Relaxed point defects in LiInO2 (R-3m)

Each is one defect in a periodic cell, named by the atoms that it adds and removes. Nearby atoms may have rearranged, and its site needn't be the most stable one. Unless it was free, the lattice is the bulk crystal's, which may come from another functional.

One O vacancy (In18Li18O35, charge +2), loosely relaxed in r2SCAN+rVV10:
71
Lattice="-9.5001 0 0 -4.75 8.2273 0 -3.1667 3.6566 -9.9094" pbc="T T T"
Li -12.668 9.139 -9.873
O -12.666 7.368 -8.652
O -14.2 10.021 -8.652
O -11.149 4.528 -8.558
O -7.914 4.544 -8.621
O -4.684 4.534 -8.551
O -9.52 7.325 -8.622
O -6.313 7.324 -8.62
O -11.13 10.025 -8.645
O -7.912 10.129 -8.548
In -9.493 5.487 -7.461
In -6.337 5.488 -7.452
In -12.664 5.592 -7.541
In -7.916 8.22 -7.45
In -15.734 10.914 -7.538
In -9.588 10.917 -7.536
In -7.916 2.74 -7.391
In -14.245 8.227 -7.396
In -11.082 8.226 -7.39
O -9.561 3.662 -6.246
O -6.266 3.662 -6.244
O -11.11 6.339 -6.246
O -4.716 6.345 -6.241
O -7.915 6.399 -6.24
O -12.665 9.14 -6.212
O -9.461 9.196 -6.241
O -6.362 9.192 -6.24
Li -9.518 1.833 -4.908
Li -6.304 1.838 -4.919
Li -7.918 4.624 -4.896
Li -10.816 4.743 -4.892
Li -5.007 4.75 -4.891
Li -12.676 7.302 -4.903
Li -9.449 7.285 -4.897
Li -6.367 7.295 -4.885
Li -7.884 9.739 -4.886
O -11.08 2.728 -3.716
O -7.917 2.749 -3.687
O -4.752 2.739 -3.727
O -12.67 5.488 -3.718
O -9.482 5.496 -3.679
O -6.344 5.498 -3.676
O -14.261 8.218 -3.665
O -11.073 8.22 -3.686
O -7.909 8.202 -3.676
In -3.165 3.652 -2.552
In -7.91 0.915 -2.477
In -4.75 0.922 -2.486
In -9.497 3.649 -2.478
In -6.329 3.648 -2.486
In -11.088 6.405 -2.472
In -1.577 0.918 -2.442
In -7.912 6.395 -2.436
In -4.739 6.402 -2.444
O -9.49 1.838 -1.259
O -6.323 1.832 -1.271
O -3.168 1.841 -1.282
O -11.092 4.564 -1.3
O -7.905 4.562 -1.268
O -4.739 4.561 -1.285
O -12.653 7.315 -1.258
O -9.498 7.327 -1.27
O -6.333 7.311 -1.242
Li -7.901 2.848 -0.073
Li -4.732 2.753 -0.059
Li -11.12 2.855 -0.079
Li -12.586 5.388 -0.078
Li -6.405 5.401 -0.061
Li -10.979 8.19 -0.072
Li -8.022 8.206 -0.059
Li -14.237 8.228 -0.033

One Li vacancy (In18Li17O36, charge -1), loosely relaxed in r2SCAN+rVV10:
71
Lattice="-9.5001 0 0 -4.75 8.2273 0 -3.1667 3.6566 -9.9094" pbc="T T T"
Li -6.273 3.663 -9.908
Li -7.918 6.395 -9.886
Li -9.468 9.206 -9.906
O -12.666 7.319 -8.656
O -14.246 10.051 -8.656
O -11.008 4.613 -8.608
O -7.917 4.577 -8.61
O -4.826 4.611 -8.6
O -9.495 7.308 -8.611
O -6.342 7.309 -8.613
O -7.92 9.967 -8.6
O -11.088 10.051 -8.645
In -12.667 5.47 -7.511
In -14.252 8.225 -7.451
In -15.849 10.978 -7.509
In -9.485 10.98 -7.486
In -9.492 5.491 -7.395
In -6.339 5.493 -7.395
In -11.083 8.226 -7.443
In -7.915 8.216 -7.394
In -12.668 10.969 -7.442
O -3.156 3.665 -6.264
O -9.508 3.634 -6.23
O -6.331 3.64 -6.225
O -11.107 6.404 -6.23
O -7.914 6.4 -6.191
O -4.721 6.41 -6.229
O -12.67 9.138 -6.249
O -9.514 9.154 -6.226
O -6.311 9.16 -6.23
Li -6.333 1.83 -4.958
Li -11.137 4.548 -5.007
Li -7.893 4.532 -4.959
Li -12.691 7.287 -4.977
Li -9.524 7.353 -4.957
Li -14.29 10.05 -4.975
Li -3.126 1.837 -4.942
Li -4.727 4.6 -4.944
Li -6.288 7.345 -4.909
O -11.106 2.723 -3.686
O -7.902 2.731 -3.692
O -4.746 2.745 -3.666
O -12.693 5.475 -3.685
O -9.501 5.485 -3.722
O -6.309 5.481 -3.684
O -14.26 8.222 -3.652
O -11.085 8.246 -3.689
O -7.907 8.252 -3.684
In -4.748 0.913 -2.474
In -9.5 3.665 -2.522
In -6.335 3.658 -2.474
In -3.162 3.659 -2.465
In -11.077 6.395 -2.519
In -7.922 6.397 -2.519
In -7.934 0.908 -2.43
In -1.565 0.906 -2.404
In -4.75 6.419 -2.408
O -6.327 1.832 -1.269
O -3.172 1.833 -1.257
O -9.496 1.917 -1.314
O -11.073 4.577 -1.303
O -7.922 4.577 -1.305
O -4.749 4.567 -1.26
O -12.591 7.275 -1.314
O -9.498 7.308 -1.303
O -6.407 7.272 -1.306
Li -11.041 2.688 -0.008
Li -7.943 2.693 -0.012
Li -9.499 5.493 -0.033
Li -3.207 5.546 -0.003
Li -11.157 8.229 -0.008

One In vacancy (In17Li18O36, charge -3), loosely relaxed in r2SCAN+rVV10:
71
Lattice="-9.5001 0 0 -4.75 8.2273 0 -3.1667 3.6566 -9.9094" pbc="T T T"
O -6.345 7.3 -8.684
O -4.741 4.527 -8.582
O -11.095 4.558 -8.619
O -7.923 4.554 -8.614
O -12.641 7.309 -8.628
O -9.512 7.308 -8.614
O -14.236 10.071 -8.628
O -11.078 10.052 -8.623
O -7.941 10.077 -8.58
In -14.242 8.225 -7.495
In -4.757 2.731 -7.378
In -12.67 5.483 -7.435
In -9.502 5.48 -7.435
In -6.331 5.475 -7.443
In -11.086 8.223 -7.436
In -7.921 8.225 -7.441
In -15.829 10.963 -7.431
In -12.666 10.961 -7.437
O -9.487 3.65 -6.256
O -11.083 6.403 -6.256
O -7.906 6.401 -6.254
O -4.76 6.427 -6.289
O -6.307 9.109 -6.291
O -6.359 3.651 -6.244
O -3.156 3.66 -6.187
O -12.672 9.133 -6.248
O -9.516 9.113 -6.243
Li -9.532 1.843 -4.916
Li -6.304 1.846 -4.892
Li -7.918 4.544 -4.903
Li -12.669 7.279 -4.918
Li -9.514 7.344 -4.9
Li -6.302 7.335 -4.924
Li -11.284 4.469 -4.761
Li -3.159 2.133 -4.707
Li -4.525 4.458 -4.726
O -10.954 2.667 -3.8
O -4.876 2.674 -3.789
O -12.67 5.64 -3.8
O -7.914 2.761 -3.664
O -9.484 5.496 -3.7
O -6.346 5.497 -3.701
O -14.266 8.219 -3.67
O -11.069 8.224 -3.665
O -7.917 8.211 -3.699
In -4.703 0.991 -2.476
In -1.623 0.989 -2.481
In -9.587 3.656 -2.485
In -6.245 3.665 -2.476
In -11.129 6.327 -2.484
In -4.708 6.327 -2.48
In -7.913 6.402 -2.465
In -12.671 9.144 -2.497
O -9.484 1.824 -1.263
O -6.348 1.823 -1.262
O -7.917 4.56 -1.298
O -12.666 7.335 -1.265
O -9.512 7.324 -1.299
O -6.316 7.327 -1.294
O -3.163 1.681 -1.163
O -10.959 4.645 -1.173
O -4.88 4.652 -1.16
Li -4.557 2.856 -0.202
Li -1.833 2.873 -0.248
Li -3.176 5.21 -0.249
Li -7.925 2.763 -0.063
Li -9.53 5.464 -0.068
Li -11.063 8.212 -0.061
Li -3.16 0.034 -0.049
Li -6.303 5.468 -0.044
Li -4.779 8.206 -0.042

One In vacancy (In17Li18O36, charge -2, atomic moments summing to 0.9 μB), loosely relaxed in r2SCAN+rVV10:
71
Lattice="-9.5001 0 0 -4.75 8.2273 0 -3.1667 3.6566 -9.9094" pbc="T T T"
O -6.347 7.301 -8.675
O -4.746 4.534 -8.593
O -11.093 4.56 -8.629
O -7.919 4.555 -8.614
O -12.649 7.318 -8.641
O -9.508 7.313 -8.617
O -14.236 10.063 -8.638
O -11.078 10.055 -8.628
O -7.94 10.07 -8.592
In -14.248 8.226 -7.487
In -4.753 2.736 -7.384
In -12.67 5.483 -7.445
In -9.502 5.479 -7.435
In -6.332 5.474 -7.432
In -11.083 8.225 -7.437
In -7.921 8.229 -7.43
In -15.831 10.963 -7.44
In -12.666 10.964 -7.436
O -9.492 3.645 -6.254
O -11.087 6.404 -6.259
O -4.754 6.424 -6.281
O -6.31 9.119 -6.279
O -6.351 3.644 -6.232
O -3.155 3.661 -6.196
O -7.908 6.401 -6.246
O -12.672 9.133 -6.244
O -9.517 9.125 -6.233
Li -12.683 7.29 -4.952
Li -14.28 10.043 -4.955
Li -6.329 1.824 -4.934
Li -7.901 4.549 -4.919
Li -6.3 7.338 -4.924
Li -9.505 7.352 -4.912
Li -3.139 2.087 -4.761
Li -11.264 4.487 -4.803
Li -4.532 4.491 -4.765
O -10.959 2.673 -3.796
O -4.838 2.695 -3.764
O -12.668 5.645 -3.8
O -7.893 2.761 -3.672
O -9.487 5.491 -3.691
O -6.345 5.486 -3.688
O -14.268 8.226 -3.669
O -11.055 8.247 -3.667
O -7.922 8.218 -3.688
In -4.702 0.972 -2.453
In -1.626 0.984 -2.476
In -9.569 3.652 -2.503
In -6.263 3.669 -2.46
In -11.128 6.343 -2.507
In -4.709 6.331 -2.486
In -7.913 6.405 -2.47
In -12.671 9.14 -2.495
O -9.486 1.833 -1.278
O -6.344 1.828 -1.273
O -7.937 4.559 -1.289
O -12.662 7.326 -1.275
O -9.527 7.298 -1.294
O -6.315 7.319 -1.295
O -3.165 1.674 -1.161
O -10.997 4.621 -1.197
O -4.874 4.646 -1.164
Li -4.576 2.836 -0.158
Li -1.819 2.837 -0.203
Li -3.197 5.245 -0.193
Li -3.145 0.024 -0.015
Li -7.935 2.76 -0.049
Li -9.502 5.487 -0.026
Li -6.306 5.495 -0.006
Li -11.074 8.2 -0.047
Li -4.784 8.203 -0.041

One interstitial O atom (In18Li18O37, charge -2), loosely relaxed in r2SCAN+rVV10:
73
Lattice="-9.5001 0 0 -4.75 8.2273 0 -3.1667 3.6566 -9.9094" pbc="T T T"
Li -11.158 6.406 -9.823
Li -7.884 6.445 -9.832
Li -14.3 11.797 -9.813
O -6.366 7.29 -8.683
O -11.076 10.049 -8.652
O -7.945 4.561 -8.622
O -4.728 4.551 -8.624
O -12.633 7.268 -8.646
O -9.509 7.282 -8.615
O -14.268 10.094 -8.642
O -7.914 10.067 -8.613
O -11.081 4.561 -8.546
In -14.242 8.224 -7.57
In -6.332 5.452 -7.495
In -11.08 8.226 -7.461
In -7.933 8.232 -7.469
In -12.661 10.96 -7.462
In -11.089 2.735 -7.354
In -12.668 5.473 -7.365
In -9.495 5.479 -7.354
In -9.501 10.961 -7.443
O -6.332 3.625 -6.27
O -7.871 6.408 -6.287
O -4.78 6.426 -6.325
O -12.664 9.134 -6.305
O -9.52 9.149 -6.262
O -6.309 9.089 -6.316
O -9.468 3.63 -6.206
O -3.198 3.635 -6.196
O -11.085 6.429 -6.206
Li -6.295 7.29 -5.401
Li -7.755 4.389 -4.871
Li -11.089 4.578 -4.856
Li -12.584 7.56 -4.878
Li -9.593 7.556 -4.851
Li -14.007 9.99 -4.887
Li -6.314 1.845 -4.769
Li -3.416 1.796 -4.837
Li -4.889 4.377 -4.848
O -11.093 2.773 -3.676
O -6.326 5.003 -3.741
O -12.644 5.463 -3.674
O -9.536 5.468 -3.692
O -6.337 7.321 -3.707
O -13.829 8.465 -3.735
O -8.345 8.476 -3.721
O -7.898 2.733 -3.595
O -4.766 2.734 -3.574
O -11.084 8.249 -3.588
In -7.875 6.431 -2.695
In -4.8 6.433 -2.68
In -6.334 9.089 -2.675
In -9.493 3.654 -2.467
In -11.086 6.409 -2.457
In -3.17 3.657 -2.432
In -7.884 0.936 -2.29
In -4.785 0.933 -2.263
In -6.336 3.628 -2.286
O -11.069 4.578 -1.265
O -7.95 4.634 -1.25
O -9.548 1.842 -1.236
O -3.1 1.831 -1.227
O -4.72 4.631 -1.23
O -12.681 7.269 -1.228
O -9.47 7.254 -1.24
O -6.321 7.32 -1.151
O -6.341 1.838 -1.081
Li -1.56 2.594 -0.096
Li -9.38 5.55 -0.129
Li -3.294 5.576 -0.086
Li -6.35 5.651 -0.1
Li -7.78 8.122 -0.098
Li -4.878 8.15 -0.06

One interstitial O atom (In18Li18O37, charge -1, atomic moments summing to 0.9 μB), loosely relaxed in r2SCAN+rVV10:
73
Lattice="-9.5001 0 0 -4.75 8.2273 0 -3.1667 3.6566 -9.9094" pbc="T T T"
Li -11.102 6.48 -9.897
Li -7.943 6.478 -9.874
Li -7.971 11.762 -9.899
Li -11.101 11.679 -9.843
Li -14.247 11.777 -9.822
O -4.758 4.499 -8.653
O -12.684 7.3 -8.68
O -6.347 7.319 -8.668
O -7.947 4.541 -8.634
O -11.088 4.564 -8.638
O -9.499 7.318 -8.639
O -14.265 10.074 -8.635
O -11.086 10.07 -8.619
O -7.941 10.063 -8.625
In -12.69 5.461 -7.502
In -6.335 5.455 -7.536
In -14.261 8.23 -7.467
In -11.098 8.233 -7.465
In -7.945 2.742 -7.392
In -11.086 2.762 -7.414
In -9.51 5.505 -7.423
In -7.913 8.23 -7.433
In -9.51 10.937 -7.372
O -11.128 6.407 -6.276
O -7.878 6.39 -6.282
O -4.767 6.373 -6.306
O -12.666 9.148 -6.309
O -6.342 9.183 -6.308
O -9.513 3.721 -6.235
O -6.341 3.674 -6.234
O -3.183 3.673 -6.229
O -9.506 9.101 -6.228
Li -6.375 6.814 -5.098
Li -12.601 6.952 -5.069
Li -7.937 4.448 -4.933
Li -4.79 4.37 -4.933
Li -11.087 4.494 -4.939
Li -14.394 9.427 -4.854
Li -9.542 7.544 -4.846
Li -11.259 9.9 -4.832
Li -7.808 9.874 -4.839
O -5.864 8.035 -3.872
O -13.342 8.102 -3.864
O -12.636 5.442 -3.718
O -6.396 5.406 -3.716
O -9.528 5.491 -3.687
O -11.137 2.736 -3.62
O -7.886 2.763 -3.605
O -4.779 2.789 -3.589
O -10.934 8.301 -3.558
O -8.18 8.311 -3.562
In -4.772 6.524 -2.66
In -9.515 3.668 -2.515
In -3.199 3.727 -2.459
In -11.1 6.446 -2.489
In -7.936 6.452 -2.535
In -6.343 3.725 -2.421
In -7.855 0.972 -2.321
In -4.784 0.984 -2.284
In -1.701 0.967 -2.314
O -9.528 1.84 -1.268
O -11.08 4.603 -1.279
O -7.96 4.624 -1.27
O -4.764 4.715 -1.297
O -3.204 1.949 -1.154
O -12.686 7.308 -1.22
O -9.51 7.295 -1.182
O -6.359 7.303 -1.225
O -6.347 1.933 -1.136
Li -9.497 5.535 -0.061
Li -6.28 5.603 -0.052
Li -3.27 5.595 -0.06
Li -11.115 2.914 -0.027

One interstitial Li atom (In18Li19O36, charge +1), loosely relaxed in r2SCAN+rVV10:
73
Lattice="-9.5001 0 0 -4.75 8.2273 0 -3.1667 3.6566 -9.9094" pbc="T T T"
Li -6.316 3.827 -9.852
Li -7.93 6.394 -9.898
Li -12.824 9.042 -9.891
Li -15.836 9.154 -9.907
Li -9.345 9.064 -9.848
O -12.685 7.295 -8.661
O -14.271 10.041 -8.662
O -11.062 10.062 -8.677
O -11.086 4.565 -8.633
O -7.906 4.582 -8.645
O -4.753 4.579 -8.615
O -9.481 7.313 -8.639
O -6.332 7.31 -8.624
O -7.908 10.04 -8.61
In -9.502 5.477 -7.45
In -14.244 8.228 -7.466
In -11.092 8.233 -7.52
In -12.662 10.958 -7.526
In -12.661 5.487 -7.437
In -6.329 5.484 -7.418
In -7.907 8.227 -7.41
In -15.823 10.966 -7.435
In -9.505 10.966 -7.444
O -7.922 6.391 -6.293
O -12.655 9.148 -6.282
O -9.475 3.639 -6.243
O -6.347 3.636 -6.234
O -3.163 3.655 -6.231
O -11.083 6.425 -6.242
O -4.739 6.416 -6.212
O -9.522 9.135 -6.232
O -6.308 9.137 -6.209
Li -7.915 4.077 -5.056
Li -3.166 1.905 -4.961
Li -11.131 4.546 -4.962
Li -4.691 4.54 -4.965
Li -12.665 7.309 -4.97
Li -5.935 7.526 -5.002
Li -9.919 7.553 -5.044
Li -14.254 10.049 -4.976
Li -11.086 10.05 -4.984
Li -7.936 6.383 -4.517
O -11.094 2.742 -3.687
O -7.92 2.722 -3.691
O -4.749 2.743 -3.682
O -12.671 5.478 -3.684
O -14.236 8.235 -3.689
O -11.104 8.234 -3.688
O -9.422 5.534 -3.606
O -6.425 5.542 -3.605
O -7.92 8.112 -3.601
In -7.919 0.914 -2.46
In -9.5 3.659 -2.487
In -6.34 3.662 -2.482
In -3.167 3.658 -2.458
In -11.084 6.398 -2.48
In -4.756 6.401 -2.476
In -9.501 9.135 -2.477
In -6.337 9.136 -2.483
In -7.915 6.4 -2.103
O -9.508 1.834 -1.292
O -6.331 1.834 -1.289
O -3.165 1.82 -1.277
O -11.078 4.574 -1.28
O -4.758 4.577 -1.276
O -12.669 7.309 -1.288
O -7.92 4.492 -1.208
O -9.571 7.351 -1.205
O -6.263 7.358 -1.201
Li -11.066 2.729 -0.008
Li -7.918 2.741 -0.031
Li -11.089 8.225 -0.028
Li -4.762 8.222 -0.006

One interstitial In atom (In19Li18O36, charge +3), loosely relaxed in r2SCAN+rVV10:
73
Lattice="-9.5001 0 0 -4.75 8.2273 0 -3.1667 3.6566 -9.9094" pbc="T T T"
Li -7.96 6.384 -9.883
Li -13.247 8.803 -9.834
Li -8.893 8.791 -9.751
Li -6.335 4.377 -9.744
O -11.093 4.562 -8.663
O -12.719 7.295 -8.712
O -14.291 10.017 -8.713
O -11.053 10.068 -8.728
O -7.884 4.635 -8.623
O -4.781 4.601 -8.619
O -9.428 7.307 -8.625
O -6.371 7.289 -8.556
O -7.905 10.014 -8.621
In -11.106 8.207 -7.595
In -12.695 10.957 -7.601
In -4.728 2.756 -7.456
In -12.67 5.487 -7.461
In -9.526 5.467 -7.462
In -14.251 8.227 -7.457
In -15.833 10.965 -7.456
In -6.309 5.491 -7.319
In -7.897 8.245 -7.324
O -12.63 9.162 -6.362
O -9.472 3.623 -6.298
O -6.372 3.587 -6.297
O -3.161 3.663 -6.257
O -11.097 6.437 -6.297
O -9.574 9.143 -6.295
O -7.95 6.382 -6.194
O -4.713 6.435 -6.204
O -6.286 9.157 -6.204
Li -7.918 3.837 -5.175
Li -10.109 7.657 -5.167
Li -5.751 7.649 -5.08
Li -9.582 1.877 -4.983
Li -11.139 4.555 -4.961
Li -12.653 7.24 -4.986
Li -11.04 10.068 -5.037
Li -3.144 1.928 -4.934
Li -4.633 4.551 -4.934
In -7.937 6.376 -4.108
O -11.086 2.736 -3.713
O -7.921 2.731 -3.695
O -4.746 2.739 -3.714
O -9.662 5.391 -3.741
O -6.194 5.403 -3.749
O -12.668 5.478 -3.713
O -14.227 8.239 -3.686
O -11.095 8.225 -3.698
O -7.917 8.373 -3.745
In -4.761 0.931 -2.503
In -1.57 0.933 -2.502
In -9.512 3.632 -2.503
In -6.321 3.635 -2.505
In -3.169 3.649 -2.512
In -11.109 6.398 -2.5
In -4.723 6.397 -2.505
In -12.663 9.143 -2.497
O -9.495 1.829 -1.294
O -6.336 1.827 -1.294
O -3.161 1.836 -1.311
O -7.914 4.418 -1.262
O -11.105 4.555 -1.32
O -4.737 4.568 -1.309
O -12.664 7.315 -1.295
O -9.637 7.392 -1.256
O -6.17 7.403 -1.263
In -7.894 6.416 -0.903
Li -7.938 2.634 -0.074
Li -11.193 8.252 -0.071
Li -9.443 0.02 -0.043
Li -11.009 2.695 -0.024
Li -12.68 5.555 -0.021

One interstitial In atom (In19Li18O36, charge +1), loosely relaxed in r2SCAN+rVV10:
73
Lattice="-9.5001 0 0 -4.75 8.2273 0 -3.1667 3.6566 -9.9094" pbc="T T T"
Li -7.937 6.384 -9.859
Li -13.174 8.835 -9.853
Li -6.329 4.287 -9.752
Li -8.955 8.826 -9.75
O -11.053 10.069 -8.863
O -11.079 4.57 -8.655
O -12.736 7.283 -8.71
O -14.305 10.002 -8.712
O -4.79 4.626 -8.596
O -7.872 4.673 -8.583
O -9.389 7.295 -8.581
O -7.887 9.987 -8.593
O -6.38 7.281 -8.51
In -11.101 8.223 -7.658
In -12.678 10.955 -7.661
In -12.667 5.488 -7.46
In -14.243 8.228 -7.455
In -15.825 10.963 -7.46
In -9.489 10.976 -7.526
In -9.506 5.475 -7.394
In -6.316 5.496 -7.26
In -7.892 8.232 -7.259
O -12.607 9.174 -6.413
O -9.453 3.598 -6.324
O -6.367 3.555 -6.333
O -3.165 3.654 -6.264
O -11.107 6.466 -6.325
O -9.601 9.16 -6.333
O -4.689 6.447 -6.206
O -6.258 9.167 -6.205
O -7.938 6.385 -6.057
Li -7.912 3.929 -5.167
Li -10.044 7.633 -5.164
Li -5.825 7.6 -5.064
Li -9.578 1.883 -4.967
Li -12.646 7.214 -4.968
Li -11.038 10.078 -5.049
Li -3.161 1.969 -4.907
Li -11.192 4.507 -4.913
Li -4.625 4.511 -4.908
O -9.775 5.326 -3.861
O -6.082 5.329 -3.881
In -7.937 6.387 -3.858
O -7.93 8.522 -3.882
O -11.091 2.742 -3.689
O -7.927 2.729 -3.733
O -4.751 2.742 -3.688
O -12.669 5.48 -3.689
O -14.23 8.24 -3.725
O -11.101 8.225 -3.736
In -9.494 3.667 -2.499
In -6.343 3.667 -2.5
In -3.174 3.654 -2.483
In -11.07 6.4 -2.496
In -4.768 6.396 -2.506
In -12.667 9.141 -2.534
In -9.498 9.13 -2.5
In -6.348 9.128 -2.509
O -9.5 1.825 -1.324
O -6.344 1.825 -1.323
O -3.162 1.845 -1.272
O -11.115 4.553 -1.282
O -4.735 4.569 -1.271
O -12.67 7.318 -1.322
In -7.903 6.406 -1.151
O -7.915 4.272 -1.121
O -9.755 7.468 -1.124
O -6.068 7.469 -1.145
Li -9.402 0.057 -0.093
Li -6.475 0.053 -0.106
Li -7.937 2.593 -0.104
Li -11.033 2.692 -0.037
Li -12.681 5.545 -0.034

One interstitial In atom (In19Li18O36, charge +2, atomic moments summing to 0.8 μB), loosely relaxed in r2SCAN+rVV10:
73
Lattice="-9.5001 0 0 -4.75 8.2273 0 -3.1667 3.6566 -9.9094" pbc="T T T"
Li -7.952 6.38 -9.873
Li -13.21 8.823 -9.841
Li -6.337 4.328 -9.745
Li -8.924 8.803 -9.746
O -11.057 10.067 -8.813
O -11.085 4.566 -8.655
O -12.729 7.288 -8.712
O -14.3 10.009 -8.712
O -4.788 4.615 -8.607
O -7.881 4.656 -8.6
O -9.407 7.298 -8.6
O -7.896 9.998 -8.607
O -6.381 7.284 -8.525
In -11.103 8.214 -7.633
In -12.686 10.955 -7.634
In -12.67 5.486 -7.46
In -14.25 8.225 -7.457
In -15.833 10.964 -7.458
In -9.484 10.978 -7.497
In -9.517 5.472 -7.421
In -6.314 5.494 -7.284
In -7.897 8.237 -7.284
O -12.618 9.167 -6.392
O -9.464 3.608 -6.311
O -6.371 3.567 -6.319
O -3.166 3.657 -6.262
O -11.105 6.452 -6.311
O -9.593 9.152 -6.318
O -4.701 6.44 -6.204
O -6.272 9.162 -6.203
O -7.944 6.383 -6.105
Li -7.915 3.895 -5.174
Li -10.076 7.645 -5.171
Li -5.789 7.625 -5.074
Li -9.574 1.883 -4.977
Li -12.651 7.235 -4.979
Li -11.048 10.072 -5.046
Li -3.147 1.947 -4.922
Li -11.16 4.535 -4.94
Li -4.629 4.535 -4.922
In -7.936 6.387 -3.959
O -9.72 5.356 -3.803
O -6.133 5.362 -3.821
O -7.921 8.46 -3.821
O -11.088 2.741 -3.701
O -7.923 2.729 -3.718
O -4.745 2.742 -3.701
O -12.668 5.478 -3.701
O -14.227 8.239 -3.707
O -11.097 8.225 -3.719
In -9.504 3.647 -2.501
In -6.329 3.647 -2.505
In -3.169 3.652 -2.494
In -11.093 6.399 -2.499
In -4.741 6.395 -2.506
In -12.664 9.142 -2.515
In -9.506 9.148 -2.504
In -6.331 9.149 -2.506
O -9.495 1.827 -1.307
O -6.339 1.825 -1.307
O -3.161 1.839 -1.289
O -11.107 4.556 -1.299
O -4.736 4.568 -1.289
O -12.666 7.317 -1.307
O -7.912 4.334 -1.186
O -9.701 7.434 -1.186
O -6.115 7.439 -1.204
In -7.899 6.408 -1.048
Li -9.425 0.035 -0.069
Li -6.454 0.038 -0.086
Li -7.936 2.617 -0.087
Li -11.015 2.687 -0.03
Li -12.681 5.557 -0.026

O in place of one Li atom (In18Li17O37, charge +1), loosely relaxed in r2SCAN+rVV10:
72
Lattice="-9.5001 0 0 -4.75 8.2273 0 -3.1667 3.6566 -9.9094" pbc="T T T"
Li -9.481 3.742 -9.89
O -7.813 10.169 -8.829
O -10.99 4.646 -8.58
O -7.904 4.608 -8.632
O -4.814 4.631 -8.585
O -12.652 7.336 -8.648
O -9.466 7.391 -8.623
O -6.339 7.372 -8.625
O -14.239 10.069 -8.633
O -11.04 10.077 -8.634
In -7.898 2.775 -7.466
In -12.655 5.51 -7.485
In -10.994 2.835 -7.417
In -4.783 2.838 -7.417
In -9.468 5.539 -7.414
In -6.331 5.535 -7.411
In -14.225 8.249 -7.423
In -7.894 8.194 -7.397
In -11.08 8.254 -7.416
O -3.144 3.672 -6.301
O -9.421 9.225 -6.328
O -6.366 9.217 -6.318
O -9.446 3.69 -6.205
O -6.348 3.69 -6.206
O -11.066 6.446 -6.217
O -7.904 6.417 -6.195
O -4.734 6.447 -6.219
O -12.652 9.189 -6.232
Li -9.436 1.911 -4.957
Li -3.146 1.852 -4.983
Li -7.905 4.524 -4.986
Li -11.082 4.601 -4.973
Li -9.509 7.245 -4.965
Li -6.416 1.909 -4.942
Li -4.779 4.609 -4.948
Li -12.689 7.306 -4.942
Li -6.325 7.28 -4.918
O -11.108 2.731 -3.712
O -7.93 2.725 -3.701
O -4.775 2.727 -3.703
O -12.698 5.497 -3.655
O -9.536 5.477 -3.729
O -6.353 5.469 -3.695
O -7.936 8.226 -3.712
O -14.259 8.174 -3.591
O -11.15 8.207 -3.648
In -7.969 6.384 -2.553
In -1.596 0.911 -2.458
In -6.355 3.631 -2.492
In -3.18 3.63 -2.505
In -9.521 3.664 -2.52
In -11.087 6.374 -2.519
In -9.519 9.129 -2.499
In -7.956 0.918 -2.427
In -4.8 6.357 -2.443
O -6.351 1.814 -1.278
O -3.185 1.819 -1.286
O -9.52 1.906 -1.323
O -4.764 4.537 -1.298
O -11.097 4.578 -1.306
O -7.936 4.58 -1.313
O -9.539 7.29 -1.323
O -6.501 7.292 -1.322
O -12.57 7.292 -1.169
O -4.657 7.146 -0.147
Li -3.108 0.056 -0.012
Li -10.992 2.605 -0.016
Li -8.023 2.624 -0.01
Li -4.747 2.73 -0.023
Li -12.436 5.248 -0.017
Li -6.577 5.312 -0.044
Li -9.496 5.478 -0.037

O in place of one Li atom (In18Li17O37, charge +3), loosely relaxed in r2SCAN+rVV10:
72
Lattice="-9.5001 0 0 -4.75 8.2273 0 -3.1667 3.6566 -9.9094" pbc="T T T"
Li -11.164 6.25 -9.88
Li -4.698 6.283 -9.854
Li -9.523 8.893 -9.88
Li -6.28 8.89 -9.855
Li -12.678 9.18 -9.888
Li -9.403 3.858 -9.816
Li -6.413 3.875 -9.799
Li -7.892 6.37 -9.807
O -12.674 7.297 -8.661
O -14.259 10.042 -8.657
O -11.084 10.052 -8.672
O -11.012 4.609 -8.609
O -7.913 4.597 -8.618
O -4.833 4.61 -8.597
O -9.466 7.311 -8.622
O -6.351 7.304 -8.603
O -7.918 9.925 -8.625
In -12.669 5.47 -7.476
In -11.094 8.226 -7.465
In -15.818 10.986 -7.493
In -12.666 10.967 -7.452
In -9.517 10.979 -7.508
In -9.5 5.486 -7.385
In -6.329 5.497 -7.35
In -14.236 8.224 -7.422
In -7.917 8.204 -7.369
O -3.172 3.632 -6.297
O -9.49 3.637 -6.236
O -6.335 3.64 -6.221
O -11.089 6.426 -6.231
O -7.929 6.43 -6.179
O -4.727 6.418 -6.195
O -12.653 9.155 -6.235
O -9.505 9.167 -6.238
O -6.343 9.166 -6.232
Li -4.721 4.379 -5.085
Li -12.58 7.315 -5.066
Li -6.346 1.913 -5.039
Li -3.158 1.942 -5.04
Li -9.481 1.954 -5.027
Li -11.087 4.529 -5.011
Li -7.929 4.485 -4.977
Li -9.573 7.241 -5.042
Li -6.383 7.371 -4.987
O -9.504 5.459 -3.764
O -4.745 2.729 -3.67
O -11.101 2.784 -3.712
O -7.919 2.781 -3.708
O -12.591 5.464 -3.721
O -6.413 5.476 -3.711
O -14.266 8.216 -3.621
O -11.158 8.181 -3.604
O -7.832 8.188 -3.574
In -4.746 6.283 -2.778
In -11.029 6.354 -2.558
In -7.983 6.356 -2.555
In -4.75 0.914 -2.48
In -7.942 0.995 -2.541
In -1.559 1.007 -2.512
In -6.336 3.639 -2.472
In -3.166 3.641 -2.463
In -9.505 3.699 -2.494
O -6.367 1.79 -1.286
O -3.14 1.798 -1.267
O -9.494 1.92 -1.341
O -11.121 4.647 -1.297
O -7.878 4.646 -1.303
O -4.751 4.629 -1.347
O -9.513 7.309 -1.315
O -13.102 7.384 -1.054
O -5.868 7.375 -1.035
O -4.735 7.737 -0.327
